Relaxed crystal structures

LiBiSn3Te5 (R3m), relaxed in r2SCAN+rVV10:
{"group": "R3m", "cell": {"a": 4.435, "c": 55.032}, "sites": [["Li", "3a", 0, 0, 0], ["Bi", "3a", 0, 0, 0.3978], ["Sn", "3a", 0, 0, 0.2046], ["Sn", "3a", 0, 0, 0.6063], ["Sn", "3a", 0, 0, 0.8025], ["Te", "3a", 0, 0, 0.0978], ["Te", "3a", 0, 0, 0.3033], ["Te", "3a", 0, 0, 0.4995], ["Te", "3a", 0, 0, 0.6976], ["Te", "3a", 0, 0, 0.9013]]}

Ca3SnTe4 (P4/mmm), relaxed in r2SCAN+rVV10:
{"group": "P4/mmm", "cell": {"a": 4.49, "c": 12.756}, "sites": [["Ca", "1a", 0, 0, 0], ["Ca", "2h", 0.5, 0.5, 0.2495], ["Sn", "1b", 0, 0, 0.5], ["Te", "1c", 0.5, 0.5, 0], ["Te", "1d", 0.5, 0.5, 0.5], ["Te", "2g", 0, 0, 0.2498]]}

Ca3SnTe4 (R-3m), relaxed in r2SCAN+rVV10:
{"group": "R-3m", "cell": {"a": 4.492, "c": 44.29}, "sites": [["Sn", "3a", 0, 0, 0], ["Ca", "3b", 0, 0, 0.5], ["Ca", "6c", 0, 0, 0.2493], ["Te", "6c", 0, 0, 0.1252], ["Te", "6c", 0, 0, 0.3756]]}

Ca3SnTe4 (P4/mmm), relaxed in PBEsol:
{"group": "P4/mmm", "cell": {"a": 4.451, "c": 12.638}, "sites": [["Ca", "1a", 0, 0, 0], ["Ca", "2h", 0.5, 0.5, 0.2495], ["Sn", "1b", 0, 0, 0.5], ["Te", "1c", 0.5, 0.5, 0], ["Te", "1d", 0.5, 0.5, 0.5], ["Te", "2g", 0, 0, 0.25]]}

NbCoSn (F-43m), relaxed in r2SCAN+rVV10:
{"group": "F-43m", "cell": {"a": 5.914}, "sites": [["Nb", "4a", 0, 0, 0], ["Co", "4c", 0.25, 0.25, 0.25], ["Sn", "4b", 0.5, 0.5, 0.5]]}
